Relaxed crystal structures

CaAl2Te4 (I422), relaxed in r2SCAN:
{"group": "I422", "cell": {"a": 8.188, "c": 6.701}, "sites": [["Ca", "2a", 0, 0, 0], ["Al", "4c", 0, 0.5, 0], ["Te", "8j", 0.1751, 0.6751, 0.25]]}

NaCa3Al9Te16 (P1), relaxed in r2SCAN:
{"group": "P1", "cell": {"a": 6.755, "b": 11.666, "c": 11.617, "alpha": 89.88, "beta": 90.04, "gamma": 90.06}, "sites": [["Na", "1a", 0.0135, -0.023, 0.2518], ["Ca", "1a", 0.0018, -0.0066, 0.7476], ["Ca", "1a", 0.5004, 0.506, 0.2504], ["Ca", "1a", 0.4984, 0.5029, 0.7499], ["Al", "1a", 0.5098, 0.045, 0.2427], ["Al", "1a", -0.0005, 0.258, 0.0005], ["Al", "1a", -0.0014, 0.7401, 0.0002], ["Al", "1a", 0.0001, 0.2556, 0.5016], ["Al", "1a", 0.0013, 0.7384, 0.4992], ["Al", "1a", 0.5006, 0.7582, -0.003], ["Al", "1a", 0.5003, 0.248, -0.005], ["Al", "1a", 0.5, 0.7566, 0.5018], ["Al", "1a", 0.4983, 0.2453, 0.506], ["Te", "1a", 0.2566, 0.2583, 0.1736], ["Te", "1a", 0.2458, 0.2492, 0.8251], ["Te", "1a", 0.7459, 0.746, 0.1724], ["Te", "1a", 0.7519, 0.7503, 0.8244], ["Te", "1a", 0.7429, 0.2575, 0.3281], ["Te", "1a", 0.7524, 0.2472, 0.6764], ["Te", "1a", 0.254, 0.7426, 0.327], ["Te", "1a", 0.2487, 0.7487, 0.6747], ["Te", "1a", 0.2349, 0.9224, 0.996], ["Te", "1a", 0.7578, 0.0791, 1.0037], ["Te", "1a", 0.766, 0.9206, 0.5011], ["Te", "1a", 0.2402, 0.077, 0.4992], ["Te", "1a", 0.7399, 0.4259, -0.0018], ["Te", "1a", 0.2658, 0.5762, -0.0022], ["Te", "1a", 0.2599, 0.4237, 0.5027], ["Te", "1a", 0.734, 0.5744, 0.5026]]}

Na2Ca3Al8Te16 (P222), relaxed in r2SCAN:
{"group": "P222", "cell": {"a": 6.778, "b": 11.594, "c": 11.596}, "sites": [["Na", "1a", 0, 0, 0], ["Na", "1b", 0.5, 0, 0], ["Ca", "1c", 0, 0.5, 0], ["Ca", "1f", 0.5, 0, 0.5], ["Ca", "1h", 0.5, 0.5, 0.5], ["Al", "4u", 0.001, 0.2488, 0.2587], ["Al", "4u", 0.4997, 0.2537, 0.244], ["Te", "4u", 0.2376, 0.2522, 0.9225], ["Te", "4u", 0.2468, 0.4251, 0.2509], ["Te", "4u", 0.2555, 0.0767, 0.2523], ["Te", "4u", 0.2634, 0.2506, 0.5749]]}

Ca3Mg3Al10Te20 (R3), relaxed in r2SCAN:
{"group": "R3", "cell": {"a": 14.838, "c": 18.513}, "sites": [["Ca", "9b", 0.5821, 0.6678, 0.5417], ["Mg", "9b", 0.3241, 0.254, 0.2993], ["Al", "3a", 0, 0, 0.3368], ["Al", "9b", 0.9283, 0.8123, 0.1152], ["Al", "9b", 0.1182, 0.191, 0.6401], ["Al", "9b", 0.0738, 0.7396, 0.459], ["Te", "3a", 0, 0, 0.0537], ["Te", "3a", 0, 0, 0.6956], ["Te", "9b", 0.8971, 0.7061, 0.657], ["Te", "9b", 0.3673, 0.237, 0.4459], ["Te", "9b", 0.8607, 0.8066, 0.2464], ["Te", "9b", 0.1296, 0.9285, 0.5045], ["Te", "9b", 0.6638, 0.7584, 0.7102], ["Te", "9b", 0.3338, 0.4978, 0.5424]]}

Ca7Mg10Al16Te40 (R3), relaxed in r2SCAN:
{"group": "R3", "cell": {"a": 14.888, "c": 36.95}, "sites": [["Ca", "9b", 0.4283, 0.3375, 0.2708], ["Ca", "9b", 0.417, 0.3295, 0.772], ["Ca", "3a", 0, 0, 0.6763], ["Mg", "3a", 0, 0, 0.2284], ["Mg", "9b", 0.6763, 0.7416, 0.1503], ["Mg", "9b", 0.9281, 0.2598, 0.2284], ["Mg", "9b", 0.6698, 0.7393, 0.6475], ["Al", "3a", 0, 0, 0.1543], ["Al", "9b", 0.0696, 0.1859, 0.0555], ["Al", "9b", 0.0664, 0.1859, 0.5571], ["Al", "9b", 0.8862, 0.8112, 0.3227], ["Al", "9b", 0.8771, 0.8125, 0.8186], ["Al", "9b", 0.9292, 0.264, 0.7278], ["Te", "3a", 0, 0, 0.0252], ["Te", "3a", 0, 0, 0.5266], ["Te", "3a", 0, 0, 0.3517], ["Te", "3a", 0, 0, 0.8465], ["Te", "9b", 0.0996, 0.2906, 0.3276], ["Te", "9b", 0.1088, 0.2955, 0.8241], ["Te", "9b", 0.6296, 0.771, 0.2208], ["Te", "9b", 0.6316, 0.7635, 0.7209], ["Te", "9b", 0.1328, 0.1893, 0.1222], ["Te", "9b", 0.1366, 0.1953, 0.6239], ["Te", "9b", 0.8591, 0.0585, 0.2564], ["Te", "9b", 0.8733, 0.0735, 0.7495], ["Te", "9b", 0.3363, 0.2437, 0.3564], ["Te", "9b", 0.3335, 0.2339, 0.8542], ["Te", "9b", 0.6684, 0.498, 0.2723], ["Te", "9b", 0.6653, 0.5044, 0.7706]]}

Ca3Zn3Al10Te20 (P1), relaxed in r2SCAN:
{"group": "P1", "cell": {"a": 10.372, "b": 10.457, "c": 10.471, "alpha": 89.34, "beta": 89.36, "gamma": 89.08}, "sites": [["Ca", "1a", 0.1238, 0.6274, 0.8739], ["Ca", "1a", 0.8988, 0.1117, 0.6372], ["Ca", "1a", 0.6309, 0.8794, 0.125], ["Zn", "1a", 0.4416, 0.4312, 0.4396], ["Zn", "1a", 0.6175, 0.2254, 0.0383], ["Zn", "1a", 0.0417, 0.6189, 0.2297], ["Al", "1a", 0.3012, 0.2993, 0.3086], ["Al", "1a", 0.0471, 0.99, 0.2949], ["Al", "1a", 0.2943, 0.044, 0.9779], ["Al", "1a", 0.9892, 0.2895, 0.043], ["Al", "1a", 0.7646, 0.712, 0.4597], ["Al", "1a", 0.4513, 0.7682, 0.7045], ["Al", "1a", 0.7081, 0.4515, 0.7639], ["Al", "1a", 0.5108, 0.1199, 0.7074], ["Al", "1a", 0.7119, 0.5199, 0.1284], ["Al", "1a", 0.1288, 0.7146, 0.5264], ["Te", "1a", 0.0447, 0.0408, 0.0439], ["Te", "1a", 0.7006, 0.6985, 0.7055], ["Te", "1a", 0.5429, 0.4538, 0.9547], ["Te", "1a", 0.954, 0.5443, 0.4551], ["Te", "1a", 0.4581, 0.9495, 0.5394], ["Te", "1a", 0.7982, 0.2964, 0.2069], ["Te", "1a", 0.2089, 0.7956, 0.3001], ["Te", "1a", 0.2977, 0.2111, 0.7994], ["Te", "1a", 0.1182, 0.1782, 0.4334], ["Te", "1a", 0.4322, 0.1128, 0.179], ["Te", "1a", 0.1816, 0.4328, 0.1155], ["Te", "1a", 0.6354, 0.3047, 0.5751], ["Te", "1a", 0.5743, 0.6311, 0.3135], ["Te", "1a", 0.3145, 0.5693, 0.6309], ["Te", "1a", 0.3786, 0.8032, 0.9487], ["Te", "1a", 0.9501, 0.3729, 0.8053], ["Te", "1a", 0.8068, 0.9502, 0.3787], ["Te", "1a", 0.8739, 0.6947, 0.0545], ["Te", "1a", 0.0557, 0.8624, 0.7053], ["Te", "1a", 0.6938, 0.0521, 0.8721]]}

Ca3Zn3Al9Te20 (R3), relaxed in r2SCAN:
{"group": "R3", "cell": {"a": 14.714, "c": 18.135}, "sites": [["Ca", "9b", 0.5831, 0.6636, 0.5417], ["Zn", "9b", 0.3274, 0.2518, 0.293], ["Al", "9b", 0.9271, 0.8115, 0.1151], ["Al", "9b", 0.1182, 0.1909, 0.6342], ["Al", "9b", 0.0728, 0.7431, 0.4525], ["Te", "3a", 0, 0, 0.0505], ["Te", "3a", 0, 0, 0.6942], ["Te", "9b", 0.9008, 0.6999, 0.6455], ["Te", "9b", 0.368, 0.2355, 0.4361], ["Te", "9b", 0.8662, 0.8059, 0.2497], ["Te", "9b", 0.1324, 0.9342, 0.4974], ["Te", "9b", 0.6666, 0.7588, 0.7077], ["Te", "9b", 0.3315, 0.494, 0.5392]]}

Ca3HgZn2Al10Te20 (P1), relaxed in r2SCAN:
{"group": "P1", "cell": {"a": 10.436, "b": 10.511, "c": 10.535, "alpha": 89.09, "beta": 89.07, "gamma": 88.79}, "sites": [["Ca", "1a", 0.1238, 0.6274, 0.8739], ["Ca", "1a", 0.895, 0.1069, 0.6405], ["Ca", "1a", 0.636, 0.8718, 0.1258], ["Hg", "1a", 0.4281, 0.4055, 0.4265], ["Zn", "1a", 0.6196, 0.221, 0.0397], ["Zn", "1a", 0.0424, 0.6132, 0.2334], ["Al", "1a", 0.2855, 0.2772, 0.2926], ["Al", "1a", 0.0462, 0.9799, 0.2949], ["Al", "1a", 0.2956, 0.0371, 0.9755], ["Al", "1a", 0.987, 0.283, 0.0427], ["Al", "1a", 0.7653, 0.7068, 0.4598], ["Al", "1a", 0.4513, 0.7627, 0.707], ["Al", "1a", 0.7114, 0.4448, 0.7663], ["Al", "1a", 0.5162, 0.1134, 0.712], ["Al", "1a", 0.7148, 0.5164, 0.1299], ["Al", "1a", 0.1287, 0.7105, 0.5305], ["Te", "1a", 0.0473, 0.0358, 0.0455], ["Te", "1a", 0.6995, 0.6904, 0.7046], ["Te", "1a", 0.5473, 0.4495, 0.9574], ["Te", "1a", 0.9558, 0.5406, 0.4583], ["Te", "1a", 0.4626, 0.9453, 0.5444], ["Te", "1a", 0.798, 0.2915, 0.2078], ["Te", "1a", 0.2092, 0.7875, 0.3029], ["Te", "1a", 0.303, 0.2067, 0.8007], ["Te", "1a", 0.1175, 0.1651, 0.4346], ["Te", "1a", 0.4328, 0.1039, 0.1755], ["Te", "1a", 0.1779, 0.426, 0.1142], ["Te", "1a", 0.645, 0.2942, 0.5823], ["Te", "1a", 0.5794, 0.632, 0.3109], ["Te", "1a", 0.3116, 0.5684, 0.6389], ["Te", "1a", 0.3799, 0.7979, 0.9502], ["Te", "1a", 0.9527, 0.3678, 0.8073], ["Te", "1a", 0.8078, 0.9443, 0.3794], ["Te", "1a", 0.8787, 0.6881, 0.0558], ["Te", "1a", 0.0532, 0.8603, 0.7055], ["Te", "1a", 0.6961, 0.0453, 0.878]]}

Ca3AgZnAl11Te20 (P1), relaxed in r2SCAN:
{"group": "P1", "cell": {"a": 10.417, "b": 10.526, "c": 10.529, "alpha": 89, "beta": 89, "gamma": 88.71}, "sites": [["Ca", "1a", 0.1238, 0.6274, 0.8739], ["Ca", "1a", 0.9027, 0.1123, 0.6316], ["Ca", "1a", 0.6299, 0.8712, 0.1297], ["Ag", "1a", 0.4462, 0.4295, 0.4433], ["Al", "1a", 0.6138, 0.224, 0.0385], ["Zn", "1a", 0.0427, 0.6154, 0.2282], ["Al", "1a", 0.3018, 0.3057, 0.3171], ["Al", "1a", 0.0459, 0.9849, 0.2929], ["Al", "1a", 0.2979, 0.0393, 0.9752], ["Al", "1a", 0.9927, 0.2866, 0.0383], ["Al", "1a", 0.7634, 0.7101, 0.4555], ["Al", "1a", 0.4466, 0.7636, 0.7046], ["Al", "1a", 0.714, 0.4459, 0.7576], ["Al", "1a", 0.5152, 0.1181, 0.7052], ["Al", "1a", 0.7133, 0.5223, 0.1292], ["Al", "1a", 0.127, 0.7127, 0.5289], ["Te", "1a", 0.0489, 0.0389, 0.0424], ["Te", "1a", 0.6965, 0.6921, 0.7013], ["Te", "1a", 0.5471, 0.4515, 0.9526], ["Te", "1a", 0.9539, 0.544, 0.454], ["Te", "1a", 0.4611, 0.9472, 0.5427], ["Te", "1a", 0.7952, 0.2924, 0.2009], ["Te", "1a", 0.2073, 0.791, 0.3009], ["Te", "1a", 0.305, 0.2102, 0.8009], ["Te", "1a", 0.1129, 0.1737, 0.4254], ["Te", "1a", 0.4334, 0.11, 0.1764], ["Te", "1a", 0.1783, 0.4294, 0.1126], ["Te", "1a", 0.6464, 0.2947, 0.5765], ["Te", "1a", 0.5759, 0.6323, 0.31], ["Te", "1a", 0.3092, 0.5696, 0.6367], ["Te", "1a", 0.3797, 0.7999, 0.949], ["Te", "1a", 0.9542, 0.3703, 0.8031], ["Te", "1a", 0.8065, 0.9473, 0.3763], ["Te", "1a", 0.8752, 0.6924, 0.0523], ["Te", "1a", 0.0499, 0.8612, 0.7047], ["Te", "1a", 0.6949, 0.0504, 0.8788]]}
